Relaxed surfaces of V7Ga7Ru8 (Cmmm)

Miller indices refer to the conventional cell with roughly a = 4.2 Å, b = 33.7 Å, c = 4.2 Å. A slab's termination, or an adsorbate's site, needn't be the most stable one. Unless it was free, the lattice is the bulk crystal's, which may come from another functional.

A (010) slab (7 Ga, 8 Ru and 7 V atoms), relaxed in LDA:
22
Lattice="4.1824 0 0 0 4.1819 0 0 0 29.3257" pbc="T T F"
Ga 0 0 7.373
Ga 2.091 2.091 7.373
V 2.091 0 8.797
V 0 2.091 8.79
Ru 0 0 10.204
Ru 2.091 2.091 10.204
Ga 0 2.091 11.705
V 2.091 0 11.778
Ru 0 0 13.173
Ru 2.091 2.091 13.172
Ga 2.091 0 14.663
V 0 2.091 14.663
Ru 0 0 16.153
Ru 2.091 2.091 16.153
V 2.091 0 17.548
Ga 0 2.091 17.62
Ru 0 0 19.121
Ru 2.091 2.091 19.121
V 2.091 0 20.529
V 0 2.091 20.536
Ga 0 0 21.953
Ga 2.091 2.091 21.953
